Relaxed crystal structures

Y3PdAl3Si2 (P-62m), relaxed in r2SCAN:
{"group": "P-62m", "cell": {"a": 6.884, "c": 4.252}, "sites": [["Y", "3f", 0.4174, 0, 0], ["Pd", "1a", 0, 0, 0], ["Al", "3g", 0.7632, 0, 0.5], ["Si", "2d", "1/3", "2/3", 0.5]]}

Y2AlGe3 (Pnma), relaxed in r2SCAN:
{"group": "Pnma", "cell": {"a": 6.803, "b": 4.21, "c": 17.692}, "sites": [["Y", "4c", 0.1751, 0.25, 0.203], ["Y", "4c", 0.1661, 0.25, 0.4137], ["Al", "4c", 0.4484, 0.25, 0.5622], ["Ge", "4c", 0.0267, 0.25, 0.6774], ["Ge", "4c", 0.1374, 0.25, 0.8136], ["Ge", "4c", 0.2475, 0.25, 0.0332]]}

Y2AlGe3 (Pnma), relaxed in PBEsol:
{"group": "Pnma", "cell": {"a": 6.735, "b": 4.154, "c": 17.499}, "sites": [["Y", "4c", 0.1631, 0.25, 0.2046], ["Y", "4c", 0.1685, 0.25, 0.4152], ["Al", "4c", 0.4526, 0.25, 0.5649], ["Ge", "4c", 0.0407, 0.25, 0.6714], ["Ge", "4c", 0.1506, 0.25, 0.811], ["Ge", "4c", 0.2508, 0.25, 0.0351]]}

Y3Cu2Al7 (R-3m), relaxed in r2SCAN:
{"group": "R-3m", "cell": {"a": 5.476, "c": 25.348}, "sites": [["Y", "3a", 0, 0, 0], ["Y", "6c", 0, 0, 0.1421], ["Cu", "6c", 0, 0, 0.3351], ["Al", "3b", 0, 0, 0.5], ["Al", "18h", 0.1639, 0.8361, 0.2552]]}

Y5AlTe4 (I4/m), relaxed in r2SCAN:
{"group": "I4/m", "cell": {"a": 9.762, "c": 6.135}, "sites": [["Y", "2a", 0, 0, 0], ["Y", "8h", 0.2181, 0.4044, 0], ["Al", "2b", 0, 0, 0.5], ["Te", "8h", 0.0942, 0.696, 0]]}

Y4PtAl (F-43m), relaxed in r2SCAN:
{"group": "F-43m", "cell": {"a": 13.62}, "sites": [["Y", "16e", 0.1035, 0.1035, 0.1035], ["Y", "24f", 0.3129, 0, 0], ["Y", "24g", 0.557, 0.25, 0.25], ["Pt", "16e", 0.893, 0.893, 0.893], ["Al", "16e", 0.3279, 0.3279, 0.3279]]}
